Relaxed structures: Ta3Pb on amorphous HfO2

The learned potential PET-MAD made the oxide and the electrode by melting and quenching. DFT then relaxed the atoms toward forces of 0.1 eV/Å.

A periodic stack of oxide and electrode (Hf42O84Pb14Ta43), relaxed in r2SCAN:
183
Lattice="10.5 0 0 0 10.5 0 0 0 27.4793" pbc="T T T"
Hf 3.376 5.75 0.104
O 8.345 3.143 0.191
Hf 4.9 0.189 0.339
O 6.407 9.26 0.839
O 0.665 2.274 0.966
Hf 6.361 7.119 0.994
O 10.138 7.803 1.156
O 5.004 5.737 1.508
O 8.441 0.808 1.637
O 2.835 4.363 1.623
O 0.046 4.76 1.594
O 2.628 6.941 1.671
O 3.969 9.565 1.726
O 1.307 10.038 1.715
Hf 9.75 9.684 2.018
O 5.471 1.178 2.103
O 7.946 6.475 2.241
Hf 1.362 3.351 2.563
Hf 9.895 6.332 2.58
Hf 2.558 8.713 2.8
O 5.919 7.75 2.916
Hf 6.265 9.74 2.942
Hf 3.743 5.537 3.076
O 8.245 8.889 3.068
O 2.368 1.799 3.445
Hf 8.53 1.952 3.408
O 0.581 7.777 3.544
O 9.981 0.357 3.677
Hf 4.363 1.789 3.671
O 4.683 3.835 3.729
O 10.244 3.092 3.762
O 1.952 4.805 4.042
O 3.542 7.323 4.115
O 7.278 0.64 4.225
O 7.41 3.439 4.171
O 4.652 10.324 4.197
Hf 7.483 7.21 4.282
O 9.059 5.751 4.4
O 1.886 9.707 4.602
Hf 0.864 1.064 5.054
O 5.913 6.137 5.143
O 6.675 8.95 5.104
Hf 5.813 3.998 5.538
O 9.122 8.174 5.522
Hf 0.674 8.294 5.511
O 9.26 1.82 5.571
O 5.13 1.983 5.587
Hf 9.029 3.991 5.588
Hf 8.526 10.185 5.655
O 1.822 2.53 6.012
Hf 1.91 4.493 6.025
Hf 4.081 7.035 6.03
Hf 5.506 10.341 6.077
O 3.94 4.922 6.253
O 2.019 6.91 6.27
O 0.071 10.14 6.309
O 0.058 4.686 6.596
O 7.414 4.176 6.688
O 4.436 8.832 6.747
O 7.233 0.075 7.05
Pb 4.344 2.934 8.904
Pb 4.776 6.376 9.296
Pb 1.416 8.443 9.387
Pb 3.668 10.291 9.433
Pb 1.429 5.028 9.987
Pb 8.277 7.262 9.955
Pb 7.728 0.083 10.182
Ta 6.723 3.691 10.637
Pb 9.752 2.766 10.857
Ta 2.151 2.053 11.001
Ta 10.374 10.312 11.294
Ta 5.308 1.407 11.357
Ta 5.481 8.975 11.465
Ta 4.02 4.22 11.6
Ta 3.269 6.942 11.789
Ta 0.354 7.366 11.84
Ta 6.012 6.117 12.03
Ta 8.653 5.038 12.35
Ta 2.686 9.813 12.375
Ta 7.959 8.324 12.747
Ta 1.354 4.663 13.145
Ta 8.415 0.913 13.265
Ta 3.419 2.179 13.309
Ta 0.657 1.614 13.377
Ta 6.373 3.282 13.443
Ta 5.699 0.152 13.8
Ta 10.473 9.426 13.885
Ta 2.06 7.471 14.174
Ta 4.913 8.045 14.169
Ta 9.84 6.675 14.392
Ta 7.122 6.053 14.485
Ta 4.05 5.11 14.551
Ta 9.146 3.732 14.851
Ta 2.663 10.353 15.107
Ta 7.939 8.962 15.426
Ta 1.834 2.891 15.529
Ta 7.338 1.451 15.744
Ta 4.585 2.18 15.669
Ta 10.128 0.893 15.987
Ta 1.3 5.525 16.103
Ta 6.455 4.09 16.238
Ta 0.442 8.392 16.469
Ta 3.296 7.66 16.605
Ta 5.771 6.772 16.741
Ta 5.362 9.91 16.684
Ta 8.729 5.871 16.837
Ta 3.78 4.29 17.454
Ta 2.995 0.984 17.588
Ta 8.761 2.966 17.61
Ta 5.773 2.03 18.238
Pb 7.983 8.147 18.326
Ta 8.198 0.386 18.405
Pb 1.068 3.272 18.38
Pb 0.544 10.418 18.771
Pb 1.353 6.658 18.878
Pb 6.671 4.831 19.092
Pb 3.63 8.932 19.294
O 5.541 1.84 20.207
O 8.019 0.322 20.477
Hf 3.869 2.814 20.989
O 5.535 9.153 21.02
O 10.22 5.279 21.135
O 2.642 4.454 21.311
O 7.312 6.769 21.322
O 4.566 6.71 21.422
Hf 6.206 0.404 21.489
Hf 0.755 3.642 21.501
O 2.162 1.969 21.55
Hf 9.697 0.142 21.659
O 9.924 2.127 21.92
O 1.095 10.008 22.033
O 4.978 3.99 22.265
Hf 8.856 6.092 22.267
O 4.406 1.034 22.378
Hf 5.945 7.735 22.384
O 9.467 8.544 22.359
Hf 3.626 5.647 22.722
O 6.929 1.663 22.943
O 8.303 4.232 22.949
Hf 2.598 0.531 23.004
Hf 0.914 8.26 23.142
O 1.86 6.488 23.167
O 6.649 9.655 23.357
Hf 6.484 3.532 23.456
O 0.656 3.706 23.506
O 9.29 0.41 23.626
O 2.711 9.133 23.786
O 7.573 7.157 23.894
O 10.031 6.436 23.969
O 4.604 7.162 23.991
Hf 9.509 2.495 24.057
O 3.083 4.506 24.41
Hf 8.557 8.986 24.353
O 2.294 1.519 24.642
Hf 6.25 0.716 24.8
Hf 1.093 5.278 24.82
O 0.132 8.883 24.809
O 5.166 2.532 24.851
O 6.676 4.799 24.993
O 7.71 2.386 25.158
O 9.562 4.215 25.336
Hf 8.388 6.014 25.488
Hf 3.686 8.269 25.466
Hf 3.317 2.934 25.683
O 7.763 10.283 25.705
O 4.83 9.996 25.756
O 2.203 6.796 26.013
O 10.223 1.839 26.077
O 8.743 7.899 26.111
O 1.731 4.07 26.496
O 10.365 5.977 26.597
O 2.044 9.285 26.633
Hf 6.536 3.696 26.66
Hf 0.281 8.003 26.731
O 4.559 4.12 26.921
O 6.319 1.493 26.993
O 4.679 7.268 26.97
Hf 8.483 1.121 27.073
O 7.281 5.649 27.208
O 3.245 1.395 27.267
Hf 10.271 3.806 27.263
Hf 1.368 0.546 27.385
O 9.96 10.086 27.402

A periodic stack of oxide and electrode (Hf42O84Pb14Ta43), relaxed in r2SCAN:
183
Lattice="10.5 0 0 0 10.5 0 0 0 27.1234" pbc="T T T"
O 4.411 1.345 0.219
Hf 7.624 6.482 0.282
O 9.326 7.957 0.411
Hf 7.265 10.408 0.397
O 6.794 8.335 0.678
O 7.229 1.841 0.826
Hf 2.011 7.588 0.772
O 3.473 9.108 0.799
O 0.756 5.936 1.05
O 3.593 3.662 1.233
Hf 0.431 2.194 1.4
Hf 5.064 8.175 1.647
O 3.582 6.716 1.726
O 2.333 1.03 1.762
O 9.325 3.456 1.948
O 5.707 10.265 1.89
O 5.746 3.481 2.016
O 6.034 6.24 1.969
O 1.005 8.834 2.069
O 8.355 9.957 2.067
O 8.634 6.307 2.235
Hf 4.261 1.701 2.293
Hf 9.562 8.318 2.427
Hf 4.151 4.96 2.624
Hf 7.525 2.735 2.671
O 1.239 3.442 2.698
Hf 10.443 5.099 2.798
O 0.006 0.936 2.892
Hf 1.705 10.296 3.415
O 2.234 5.418 3.569
Hf 6.866 10.122 3.562
O 5.885 1.582 3.66
O 5.462 8.382 3.696
O 3.731 0.273 3.751
Hf 7.037 6.312 3.802
O 3.69 2.979 3.94
O 7.679 4.317 3.939
O 0.025 6.953 3.862
O 8.189 1.249 3.975
O 8.01 8.291 3.959
O 5.226 5.492 4.424
O 2.497 8.568 4.378
O 10.415 9.472 4.416
Hf 1.817 3.468 4.688
O 10.397 4.297 4.769
Hf 9.832 0.87 5.001
O 1.299 1.487 4.959
Hf 1.902 6.741 5.134
Hf 4.622 1.504 5.404
Hf 4.229 8.957 5.358
O 8.352 6.261 5.462
O 6.069 10.317 5.547
Hf 9.447 8.006 5.62
Hf 8.553 4.234 5.856
O 2.512 4.89 6.005
O 3.758 7.109 6.061
O 3.501 0.145 6.194
O 8.864 9.94 6.341
O 9.165 2.285 6.373
Hf 4.569 5.119 6.429
O 6.574 4.292 6.459
O 0.555 7.334 6.464
O 4.139 2.999 6.663
Ta 7.095 9.968 7.265
Pb 6.881 7.237 8.029
Ta 8.895 2.283 8.408
Ta 6.773 4.012 8.454
Pb 4.475 9.379 8.452
Pb 1.274 2.619 8.736
Ta 4.323 2.747 8.71
Pb 9.594 5.185 8.657
Pb 2.179 5.988 8.919
Ta 6.618 1.123 9.43
Pb 1.471 9.746 9.617
Ta 5.147 5.731 9.754
Pb 8.96 9.398 10.399
Ta 6.182 8.589 10.724
Ta 8.188 6.523 10.762
Ta 4.381 0.341 10.98
Ta 10.108 1.479 11.129
Ta 7.845 3.612 11.065
Ta 3.507 7.987 11.089
Ta 2.581 2.448 11.334
Ta 5.17 3.147 11.34
Ta 0.017 4.241 11.374
Pb 2.846 5.273 11.771
Ta 6.997 0.748 12.176
Ta 0.467 7.299 12.158
Ta 5.684 6.14 12.428
Ta 2.214 9.878 12.654
Ta 7.897 8.078 13.103
Ta 8.538 5.405 13.322
Ta 5.169 9.115 13.315
Ta 9.787 10.191 13.417
Ta 9.076 2.651 13.51
Ta 1.197 1.956 13.597
Ta 4.27 1.4 13.66
Ta 6.36 3.463 13.823
Ta 3.056 7.242 13.941
Ta 0.866 4.942 13.994
Ta 3.755 4.178 14.286
Ta 7.151 0.882 14.824
Ta 0.339 8.02 14.798
Ta 6.015 6.686 15.008
Ta 2.567 10.311 15.298
Ta 8.035 8.905 15.7
Ta 10.319 0.77 15.823
Ta 8.868 6.197 15.892
Ta 9.939 3.557 16.03
Ta 2.234 2.584 16.093
Ta 5.249 9.645 16.095
Ta 5.102 2.077 16.278
Ta 6.939 4.256 16.337
Ta 1.233 5.585 16.558
Pb 3.029 7.832 16.97
Pb 4.129 4.743 17.274
Pb 7.884 1.393 17.638
Pb 10.224 8.33 17.794
Pb 6.701 7.186 17.988
Pb 9.205 5.084 18.559
O 1.968 2.494 20.462
O 7.093 10.014 20.593
O 4.277 0.473 20.741
Hf 3.915 2.38 20.675
O 8.93 2.501 20.723
O 6.032 2.732 20.907
O 4.331 4.685 20.91
O 4.356 7.934 20.862
O 0.212 0.143 21.187
Hf 7.417 1.297 21.395
O 1.731 6.049 21.445
Hf 5.402 9.505 21.413
Hf 0.352 2.095 21.452
Hf 8.502 4.334 21.536
Hf 3.556 6.372 21.729
O 6.917 5.618 21.759
O 10.415 4.265 21.858
O 9.317 7.285 22.07
Hf 5.584 4.157 22.452
Hf 10.058 9.352 22.498
O 3.961 2.577 22.674
Hf 0.327 6.053 22.839
O 1.192 8.146 22.796
O 6.173 0.481 22.936
O 8.826 0.801 22.89
O 7.403 3.164 22.96
O 6.006 8.258 23.092
Hf 7.653 7.024 23.343
O 0.987 2.185 23.367
O 3.824 4.982 23.361
O 8.84 5.273 23.597
O 3.663 7.393 23.838
O 8.522 8.899 23.808
Hf 2.674 3.195 24.097
O 6.192 5.396 24.188
O 1.299 4.753 24.302
O 0.362 9.956 24.383
Hf 7.447 1.027 24.455
Hf 1.957 8.264 24.638
Hf 5.167 8.856 24.831
O 0.145 7.041 24.864
O 8.97 2.509 25.039
Hf 7.781 4.18 25.049
O 3.391 9.703 25.125
Hf 0.178 1.455 25.179
Hf 4.323 5.833 25.17
O 6.39 2.585 25.324
O 2.34 1.658 25.381
O 7.819 7.295 25.465
Hf 9.504 8.636 25.628
O 3.923 3.917 25.686
O 6.258 10.264 25.691
O 8.733 0.069 26.005
O 2.436 6.523 26.092
Hf 0.544 5.207 26.193
O 5.085 7.426 26.154
O 9.036 5.165 26.422
O 1.263 8.866 26.478
O 0.592 3.294 26.648
O 6.486 4.864 26.703
Hf 2.644 0.26 26.85
O 0.635 0.756 27.04
Hf 5.308 3.162 27.021

A periodic stack of oxide and electrode (Hf42O84Pb14Ta43), relaxed in r2SCAN:
183
Lattice="10.5 0 0 0 10.5 0 0 0 27.2244" pbc="T T T"
O 8.287 0.06 0.007
Hf 4.404 3.809 0.036
Hf 0.868 4.865 0.199
Hf 3.063 0.145 0.298
O 1.219 1.06 0.29
O 5.987 1.106 0.488
O 9.536 5.829 0.62
Hf 6.467 9.632 0.868
O 6.964 5.502 1.038
O 1.774 6.557 1.138
O 2.659 4.134 1.341
O 4.438 6.474 1.349
O 7.524 7.933 1.326
O 7.975 2.629 1.411
O 10.399 3.578 1.441
Hf 10.078 1.536 1.47
O 4.982 3.357 1.904
Hf 0.913 8.396 1.882
Hf 8.613 4.589 1.959
O 2.56 9.497 1.987
O 10.145 9.965 2.002
O 3.948 1.02 2.135
O 7.316 0.076 2.523
Hf 6.225 1.822 2.535
Hf 6.202 6.897 2.506
O 5.277 8.822 2.458
O 1.334 1.748 2.707
Hf 3.005 5.941 2.804
Hf 3.116 2.813 2.971
O 9.77 5.247 3.493
O 7.236 5.411 3.513
O 2.008 7.497 3.463
O 10.089 7.987 3.55
Hf 4 9.913 3.544
O 9.469 1.327 3.585
Hf 8.791 9.685 3.689
O 2.024 4.528 3.835
O 7.245 2.906 3.93
O 4.651 6.454 3.96
O 7.54 8.054 3.971
O 5.276 0.902 4.213
Hf 0.93 0.992 4.521
O 4.606 3.657 4.465
O 2.262 9.881 4.609
Hf 8.586 6.504 4.745
O 2.619 2.063 4.82
Hf 0.39 4.584 5.2
Hf 1.114 8.198 5.206
O 10.286 9.878 5.204
Hf 8.554 2.221 5.279
Hf 6.418 4.385 5.296
O 7.729 0.319 5.375
O 4.962 9.126 5.403
O 0.044 2.556 5.542
O 8.656 4.368 5.62
O 6.788 6.3 5.839
O 10.424 6.543 5.758
Hf 4.702 7.153 5.899
O 2.784 7.352 5.999
Hf 5.843 0.323 6.099
Hf 3.45 3.362 6.157
O 1.829 4.41 6.524
O 6.907 2.64 6.598
O 4.304 1.513 6.734
O 4.778 4.93 6.709
Pb 8.372 9.44 8.134
Pb 1.764 9.819 8.374
Pb 1.263 2.624 8.603
Pb 5.41 7.768 8.645
Ta 4.193 1.838 8.687
Ta 6.947 2.679 8.676
Ta 4.891 4.449 8.777
Pb 1.974 6.4 9.075
Pb 9.259 6.811 9.407
Ta 9.743 0.965 9.746
Ta 6.148 0.234 9.806
Ta 7.135 4.929 10.549
Ta 9.975 4.062 10.879
Ta 3.608 8.701 10.889
Ta 2.757 0.776 10.979
Ta 2.406 3.73 11
Ta 4.411 5.955 11.039
Ta 0.621 9.117 10.988
Ta 6.468 7.767 11.246
Ta 5.06 2.969 11.334
Ta 7.722 2.111 11.395
Ta 8.38 9.766 11.422
Ta 1.72 6.751 12.064
Ta 0.106 1.345 12.275
Ta 9.124 6.618 12.291
Ta 5.436 0.009 12.387
Ta 3.531 4.71 13.308
Ta 0.733 4.202 13.381
Ta 6.449 5.566 13.377
Ta 3.065 1.94 13.452
Ta 4.417 7.641 13.48
Ta 2.321 9.713 13.537
Ta 8.635 3.649 13.629
Ta 7.278 8.508 13.692
Ta 10.114 9.052 13.681
Ta 8.046 0.79 13.828
Ta 5.787 2.772 14.162
Ta 1.73 6.712 14.706
Ta 0.369 1.274 14.945
Ta 9.016 6.592 14.978
Ta 5.404 10.353 15.063
Ta 4.438 5.515 15.641
Ta 2.289 3.552 15.654
Ta 6.368 7.508 15.937
Ta 2.944 0.721 16.032
Ta 8.544 9.568 16.027
Ta 3.656 8.376 16.124
Ta 7.106 4.729 16.197
Ta 0.877 8.973 16.16
Pb 10.113 4.192 16.373
Pb 7.71 1.838 16.605
Pb 4.769 2.88 17.216
Pb 1.974 6.252 17.642
Pb 0.427 0.809 17.927
Pb 8.789 7.228 17.918
Pb 5.758 9.782 18.021
Pb 5.192 6.434 18.352
O 9.324 4.852 20.747
O 3.943 4.771 20.839
O 1.17 6.908 20.766
O 3.93 8.412 20.835
O 1.066 10.458 20.921
O 1.291 3.211 20.98
O 6.632 6.707 20.997
O 6.545 3.061 21.295
Hf 0.667 5.056 21.275
O 9.302 8.729 21.43
Hf 7.585 4.965 21.645
Hf 4.447 6.599 21.586
Hf 0.791 8.617 21.654
Hf 0.707 1.593 21.91
O 6.501 10.357 21.889
Hf 4.648 3.378 22.01
Hf 7.508 8.318 22.031
Hf 4.424 9.844 22.115
O 3.898 1.386 22.159
O 9.277 1.542 22.262
Hf 7.358 1.675 22.753
O 5.645 5.115 22.846
O 8.325 6.472 22.935
O 5.343 8.036 22.894
O 3.017 6.262 22.967
O 2.434 9.404 22.986
O 7.955 3.77 23.316
O 0.528 5.05 23.284
O 0.342 7.958 23.573
O 1.564 1.749 23.723
O 5.668 2.54 23.823
O 3.41 3.585 23.753
O 7.496 8.893 23.936
O 4.804 10.292 24.196
Hf 3.733 1.575 24.311
Hf 2.349 5.146 24.407
Hf 9.789 6.349 24.38
Hf 6.625 4.598 24.571
O 7.733 1.056 24.762
Hf 5.476 8.456 24.847
Hf 1.677 8.951 24.778
O 0.007 10.276 25.038
O 3.46 7.849 25.12
Hf 8.61 9.706 25.388
O 2.54 0.248 25.483
O 8.409 5.261 25.465
O 6.114 6.473 25.461
Hf 0.766 1.66 25.628
O 1.014 6.21 25.678
O 9.262 7.78 25.804
O 1.284 3.637 25.873
O 3.505 5.346 26.232
O 6.226 3.558 26.287
O 6.89 8.739 26.295
O 3.754 2.136 26.452
Hf 7.54 1.928 26.628
O 9.559 2.158 26.575
Hf 7.759 6.749 26.805
Hf 3.306 7.318 27.047
O 1.771 8.756 27.003
O 4.502 9.138 27.123

A periodic stack of oxide and electrode (Hf42O84Pb14Ta43), relaxed in r2SCAN:
183
Lattice="10.5 0 0 0 10.5 0 0 0 27.1952" pbc="T T T"
Hf 5.773 4.54 0.135
O 9.262 8.471 0.142
O 4.861 0.509 0.282
Hf 3.286 7.243 0.259
Hf 3.337 2.095 0.409
O 1.394 1.498 0.689
Hf 7.542 7.324 0.805
O 9.061 2.997 1.055
O 7.386 10.324 1.135
O 9.277 6.163 1.18
O 1.58 6.547 1.329
O 4.176 5.786 1.458
O 3.338 8.915 1.513
O 5.59 2.98 1.571
Hf 7.409 1.884 1.739
O 6.926 5.452 1.801
O 5.813 7.89 1.784
O 0.858 9.632 1.766
O 3.047 3.51 1.912
Hf 5.227 9.887 1.895
Hf 9.383 9.677 2.059
O 3.517 1.007 2.38
Hf 9.058 4.595 2.364
O 8.268 8.08 2.621
Hf 2.225 5.26 2.721
O 0.47 3.979 2.81
O 8.884 0.848 2.979
O 6.041 0.998 3.107
Hf 5.446 6.074 3.09
Hf 2.344 10.04 3.148
O 7.776 3.239 3.167
Hf 4.415 2.729 3.365
O 4.493 9.573 3.818
O 3.573 6.354 3.956
O 1.226 0.968 4.12
O 9.94 9.169 4.133
O 5.658 4.313 4.178
O 8.684 5.509 4.213
O 1.041 5.978 4.339
O 2.798 3.869 4.384
Hf 0.95 2.876 4.469
O 6.076 7.28 4.599
Hf 8.009 7.888 4.56
O 2.263 8.84 4.891
Hf 9.101 0.613 5.036
O 9.533 2.645 5.009
O 7.519 9.731 5.002
O 4.381 1.793 5.103
Hf 7.494 3.611 5.13
Hf 5.707 0.377 5.157
Hf 4.221 8.1 5.356
O 7.291 1.676 5.619
Hf 2.441 5.501 5.825
Hf 0.46 8.587 5.833
Hf 9.928 5.512 5.931
O 9.221 7.453 6.057
O 0.9 4.078 6.177
O 5.037 9.487 6.409
O 10.233 10.275 6.478
O 8.299 4.601 6.614
O 3.803 6.674 6.621
O 1.019 6.73 6.737
Pb 6.443 1.406 8.749
Pb 3.139 3.671 8.661
Pb 3.679 10.476 9.005
Pb 7.484 8.574 9.208
Pb 9.747 3.621 9.393
Pb 4.106 7.402 9.487
Pb 0.62 9.093 10.089
Ta 1.401 1.557 10.495
Ta 8.875 0.668 10.554
Ta 4.059 2.122 11.149
Ta 5.344 4.965 11.193
Ta 2.112 4.113 11.344
Ta 6.823 2.581 11.376
Ta 8.127 5.453 11.389
Ta 0.258 6.352 11.417
Ta 6.079 10.297 11.44
Ta 6.143 7.574 11.804
Ta 8.877 8.625 12.019
Ta 3.036 9.993 12.052
Ta 9.849 2.843 12.184
Ta 3.257 6.43 12.31
Ta 0.243 0.154 12.719
Ta 7.986 0.794 13.322
Ta 2.101 2.249 13.412
Ta 4.462 3.727 13.511
Ta 7.552 3.729 13.629
Ta 1.215 7.836 13.562
Ta 4.94 0.919 13.795
Ta 0.538 4.763 13.812
Ta 8.857 6.564 13.84
Ta 5.96 6.117 13.984
Ta 4.1 8.426 14.073
Pb 6.902 8.883 14.477
Ta 2.206 10.465 14.783
Ta 9.825 1.889 14.986
Ta 2.987 5.728 15.019
Ta 9.851 9.163 15.033
Ta 6.857 2.221 15.771
Ta 8.816 4.452 15.901
Ta 3.747 2.276 16.036
Ta 5.452 4.626 16.128
Ta 0.299 6.496 16.061
Ta 1.148 3.501 16.285
Ta 2.17 8.302 16.424
Ta 4.526 10.115 16.418
Ta 7.949 7.015 16.61
Ta 4.936 7.324 16.583
Ta 8.066 10.437 16.674
Ta 0.684 0.337 17.041
Ta 9.314 2.105 17.909
Pb 2.968 5.486 18.015
Ta 9.879 8.62 17.997
Pb 5.877 1.426 18.42
Pb 7.022 4.535 18.484
Pb 10.05 5.154 18.601
Pb 6.552 8.737 18.605
Pb 1.877 2.233 18.934
O 9.136 1.651 19.815
O 10.315 8.736 20.027
Hf 10.403 0.192 20.583
O 7.788 4.063 21.103
O 1.495 5.742 21.213
O 3.567 7.939 21.226
O 5.841 2.049 21.35
Hf 7.801 2.17 21.333
Hf 10.406 7.004 21.334
O 6.183 9.441 21.448
O 3.184 3.943 21.485
O 8.363 7.417 21.546
Hf 3.651 6.008 21.612
O 5.598 5.831 21.68
O 8.758 0.053 21.793
O 3.364 0.555 21.867
Hf 1.129 3.908 22.14
O 10.062 2.594 22.172
Hf 4.367 9.375 22.237
Hf 4.21 2.418 22.309
Hf 7.48 5.614 22.282
O 0.769 0.309 22.411
O 9.715 5.39 22.501
Hf 7.565 8.918 22.713
O 0.672 7.926 22.805
O 7.714 1.855 23.36
O 2.302 2.586 23.447
Hf 9.67 1.082 23.582
O 3.313 6.241 23.595
Hf 2.288 0.587 23.834
O 4.889 3.663 23.806
O 7.227 7.109 23.76
O 5.66 9.021 23.943
O 2.921 9.126 23.86
O 4.492 1.036 24.033
O 7.668 4.47 24.035
O 1.192 4.719 23.971
O 8.63 9.853 24.31
Hf 1.781 7.431 24.361
Hf 9.676 4.835 24.532
Hf 6.504 2.765 24.722
O 0.575 0.416 24.995
O 9.741 2.694 24.983
O 10.23 6.775 25.023
Hf 3.12 4.386 25.053
Hf 5.838 7.181 25.192
Hf 4.862 10.259 25.547
O 6.678 0.823 25.632
O 2.88 0.437 25.985
O 4.619 5.677 25.952
O 2.173 6.064 26.022
O 4.279 8.299 26.069
Hf 8.117 10.052 26.237
O 4.483 3.203 26.299
O 2.002 3.259 26.319
O 1.512 8.328 26.375
O 6.759 8.594 26.396
O 7.1 3.353 26.513
O 10.26 4.712 26.533
O 6.986 6.096 26.504
Hf 0.028 2.716 26.837
Hf 1.119 10.256 26.888
Hf 0.172 6.676 26.988
O 9.662 0.545 27.171

A periodic stack of oxide and electrode (Hf42O84Pb14Ta43), relaxed in r2SCAN:
183
Lattice="10.5 0 0 0 10.5 0 0 0 27.4684" pbc="T T T"
Hf 5.967 4.287 0.014
Hf 1.128 1.658 0.166
Hf 0 8.868 0.545
O 7.861 5.533 0.584
Hf 7.81 1.47 0.736
O 9.691 2.372 0.733
O 5.843 2.348 1.028
O 1.371 10.343 1.093
O 9.092 10.192 1.243
O 10.402 4.941 1.344
O 1.553 7.933 1.577
O 2.402 5.577 1.689
O 6.887 7.646 1.722
O 5.694 4.955 1.937
O 4.085 9.803 1.856
O 9.633 7.69 2.027
O 6.796 0.007 2.08
O 1.323 2.542 2.085
O 7.879 3.287 2.284
Hf 9.906 3.422 2.63
Hf 7.444 5.808 2.623
Hf 0.821 6.295 2.64
Hf 8.155 8.987 2.692
Hf 2.33 9.367 2.809
Hf 5.741 3.146 2.951
O 4.127 1.658 3.053
Hf 5.311 0.065 3.44
O 9.361 5.338 3.554
O 1.51 0.455 3.739
Hf 2.447 2.588 3.691
O 1.206 4.373 3.928
O 4.112 3.883 4.071
O 7.789 7.246 4.088
O 1.375 7.897 4.133
O 6.444 1.74 4.259
O 9.431 2.352 4.286
O 9.117 9.89 4.25
O 6.782 4.59 4.376
O 3.842 9.37 4.392
O 6.41 9.468 4.794
Hf 0.018 0.803 5.027
Hf 8.815 6.028 5.409
O 1.447 2.3 5.486
Hf 7.672 2.73 5.633
Hf 4.879 4.705 5.723
O 5.163 6.667 5.755
O 0.33 6.093 5.887
Hf 1.132 4.258 6.03
Hf 4.759 8.508 6.045
Hf 8.063 9.521 6.016
Hf 0.917 8.062 6.075
O 8.985 4.203 6.223
O 9.199 7.866 6.303
O 8.476 0.969 6.382
O 2.963 4.687 6.364
O 0.39 9.927 6.365
O 6.064 3.384 6.605
O 2.794 8.107 6.892
O 6.525 8.808 7.214
Pb 3.853 0.916 8.154
Pb 1.378 3.492 8.934
Ta 3.094 8.581 8.889
Ta 5.817 9.296 8.98
Pb 5.037 4.617 9.431
Pb 10.332 8.574 9.376
Pb 8.547 3.672 9.605
Ta 8.659 0.685 9.821
Ta 1.469 0.439 10.055
Ta 6.022 1.786 10.091
Pb 7.504 6.702 10.237
Ta 10.495 5.8 10.509
Ta 3.441 2.489 10.873
Ta 4.762 7.322 10.985
Ta 4.093 10.242 10.954
Ta 2.77 5.214 11.17
Ta 2.052 8.093 11.484
Ta 6.945 9.735 11.512
Ta 0.44 2.864 11.551
Ta 7.913 2.014 12.084
Ta 9.991 10.406 12.19
Ta 9.485 7.647 12.251
Ta 5.519 4.271 12.55
Ta 2.137 0.595 12.815
Ta 8.507 4.827 12.847
Ta 5.125 1.435 13.143
Ta 0.699 5.558 13.111
Ta 6.696 7.332 13.117
Ta 2.591 3.422 13.506
Ta 4.47 9.207 13.537
Ta 3.757 6.386 13.724
Ta 9.993 2.292 13.975
Ta 1.481 8.223 14.066
Ta 7.79 10.343 14.129
Ta 7.224 2.828 14.577
Ta 9.119 7.424 14.88
Ta 6.71 5.484 15.073
Ta 0.099 10.17 15.184
Ta 4.554 3.4 15.337
Ta 3.129 0.71 15.404
Ta 9.501 4.613 15.708
Ta 1.64 5.702 15.731
Ta 5.959 8.255 15.677
Ta 5.864 0.632 16.012
Ta 1.335 2.761 16.011
Ta 3.029 8.477 16.233
Ta 9.037 1.534 16.446
Ta 8.2 9.454 16.767
Pb 4.442 5.918 16.866
Ta 0.389 7.853 16.904
Pb 6.822 3.272 17.577
Pb 8.156 6.541 17.633
Pb 1.052 0.279 17.959
Pb 3.725 2.084 18.054
Pb 0.418 4.728 18.432
Pb 4.981 9.485 18.4
Pb 2.536 7.11 19.016
O 7.119 5.14 20.282
Hf 7.356 6.99 20.945
O 1.575 8.783 20.929
O 2.448 2.122 20.961
O 5.453 7.411 21.005
O 8.437 8.766 20.985
O 7.119 1.609 21.177
O 9.907 6.54 21.172
Hf 1.719 0.316 21.316
O 9.313 3.731 21.414
O 10.167 0.022 21.495
Hf 7.351 3.601 21.456
O 5.092 3.166 21.711
Hf 10.322 8.409 21.716
O 3.699 10.281 21.716
Hf 0.263 4.901 21.928
O 2.413 5.249 21.948
O 6.171 9.828 21.882
Hf 8.153 0.071 22.129
Hf 5.262 1.149 22.23
Hf 3.149 3.352 22.334
Hf 4.623 8.591 22.345
O 7.556 6.557 22.817
O 1.067 3.219 22.968
O 1.482 0.451 23.334
O 7.343 3.966 23.431
O 8.976 1.569 23.451
O 3.869 1.841 23.629
O 2.882 8.131 23.723
O 0.182 8.47 23.708
O 6.571 1.087 23.783
O 0.538 5.894 23.761
O 4.782 6.516 23.79
O 8.236 9.498 23.802
Hf 2.61 6.032 23.869
Hf 0.211 1.948 24.175
O 5.079 9.325 24.183
Hf 6.659 5.732 24.344
O 3.186 4.175 24.351
Hf 1.671 9.514 24.763
Hf 7.638 2.512 24.916
O 6.739 7.738 25.137
Hf 6.831 9.9 25.097
Hf 9.941 7.158 25.177
O 9.563 3.216 25.278
O 5.847 3.689 25.349
Hf 4.104 2.639 25.51
Hf 4.548 7.801 25.503
O 8.385 5.767 25.553
O 0.731 0.732 25.805
O 2.949 6.497 25.885
O 5.313 1.021 26.015
O 0.748 8.448 26.163
O 3.241 9.353 26.153
O 7.876 0.788 26.286
O 0.324 5.943 26.492
O 5.64 6.115 26.522
O 8.88 8.223 26.708
O 1.154 3.535 26.81
O 7.68 3.255 26.922
O 5.741 8.988 26.93
O 3.066 1.566 27.032
Hf 9.53 4.401 26.964
O 3.941 4.051 27.106
Hf 7.189 7.315 27.189
Hf 2.244 5.166 27.27
Hf 4.297 10.478 27.379
